Relaxed structures from a DFT study of O on N's site in ZrN (Fm-3m)

They can include metastable forms and reference structures, such as a clean host or a free molecule. Learned potentials proposed many of the starting structures, and made any amorphous part.

A periodic cell (N63OZr64), relaxed in PBEsol:
128
Lattice="0 9.1045 9.1045 9.1045 0 9.1045 9.1045 9.1045 0" pbc="T T T"
Zr 0.029 0.028 0.026
Zr 4.522 4.522 0.027
O 2.277 2.275 2.273
N 4.544 4.543 2.275
Zr 6.825 4.57 2.276
Zr 4.57 6.823 2.274
N 6.828 6.827 2.275
Zr 9.085 6.832 2.273
Zr 6.833 9.084 2.276
N 9.111 9.111 2.274
Zr 4.522 0.029 4.523
N 4.543 2.275 4.542
Zr 0.029 4.522 4.523
N 2.276 4.543 4.543
Zr 4.523 4.521 4.523
Zr 9.134 9.133 4.524
N 11.38 9.112 4.543
N 9.113 11.379 4.542
Zr 6.823 2.275 4.568
N 6.83 4.554 4.553
Zr 2.277 6.823 4.568
N 4.554 6.83 4.554
Zr 6.826 6.827 4.577
N 9.102 6.825 4.553
Zr 11.382 6.831 4.568
N 6.826 9.101 4.553
Zr 6.831 11.38 4.568
Zr 11.381 11.379 4.649
Zr 4.571 2.275 6.824
N 6.828 2.275 6.827
Zr 9.085 2.275 6.832
Zr 2.274 4.571 6.822
N 4.554 4.554 6.829
Zr 6.83 4.58 6.825
N 9.102 4.554 6.825
Zr 11.379 4.571 6.83
N 2.276 6.827 6.827
Zr 4.58 6.827 6.829
N 6.828 6.827 6.827
Zr 9.076 6.827 6.829
N 11.38 6.827 6.827
Zr 2.274 9.084 6.83
N 4.554 9.101 6.825
Zr 6.83 9.075 6.826
N 9.101 9.101 6.829
Zr 11.378 9.084 6.822
N 13.659 9.101 6.829
Zr 4.571 11.38 6.832
N 6.828 11.38 6.827
Zr 9.085 11.38 6.824
N 11.381 11.38 6.837
N 9.102 13.658 6.829
Zr 6.831 2.275 9.086
N 9.113 2.275 9.112
Zr 9.134 4.521 9.131
N 11.38 4.543 9.112
N 6.826 4.553 9.101
Zr 2.277 6.831 9.086
N 4.554 6.825 9.101
Zr 6.826 6.827 9.077
N 9.102 6.829 9.101
Zr 11.382 6.824 9.086
N 13.659 6.829 9.101
N 2.275 9.112 9.111
Zr 4.523 9.133 9.131
N 6.83 9.101 9.101
Zr 9.133 9.133 9.13
N 11.38 9.103 9.103
Zr 13.628 9.132 9.13
N 15.93 9.101 9.101
N 4.543 11.379 9.112
Zr 6.823 11.38 9.086
N 9.103 11.38 9.103
Zr 11.382 11.38 9.062
N 13.657 11.379 9.103
Zr 9.133 13.627 9.13
Zr 13.627 13.627 9.13
N 6.83 13.658 9.101
N 11.38 13.656 9.103
N 9.102 15.93 9.101
N 9.112 4.544 11.379
Zr 6.833 4.57 11.381
Zr 11.379 4.65 11.38
Zr 4.571 6.831 11.378
N 6.828 6.827 11.379
Zr 9.085 6.824 11.378
N 11.38 6.838 11.38
N 4.544 9.111 11.379
Zr 6.825 9.085 11.381
N 9.103 9.103 11.379
Zr 11.379 9.062 11.381
N 13.657 9.103 11.379
Zr 4.65 11.379 11.378
N 6.838 11.38 11.379
Zr 9.063 11.38 11.378
N 11.38 11.38 11.379
Zr 13.698 11.38 11.378
N 15.922 11.379 11.379
Zr 18.11 11.379 11.378
N 9.103 13.657 11.379
Zr 11.379 13.697 11.381
N 13.657 13.657 11.379
N 11.38 15.922 11.38
Zr 11.379 18.11 11.38
Zr 9.133 9.133 13.629
Zr 13.627 9.133 13.628
Zr 9.133 13.626 13.629
Zr 13.628 13.626 13.629
N 9.102 6.829 13.658
N 6.83 9.101 13.658
N 11.38 9.103 13.656
N 9.104 11.379 13.656
Zr 11.382 11.38 13.696
N 13.657 11.379 13.656
N 11.38 13.657 13.656
N 15.931 13.658 13.658
N 13.658 15.93 13.658
Zr 15.931 15.932 13.682
N 9.102 9.101 15.93
N 11.381 11.379 15.922
N 13.659 13.658 15.93
Zr 15.934 13.684 15.93
Zr 13.684 15.932 15.933
N 15.932 15.932 15.931
Zr 18.18 15.932 15.933
Zr 15.934 18.18 15.93
Zr 11.382 11.379 18.11
Zr 15.931 15.932 18.181
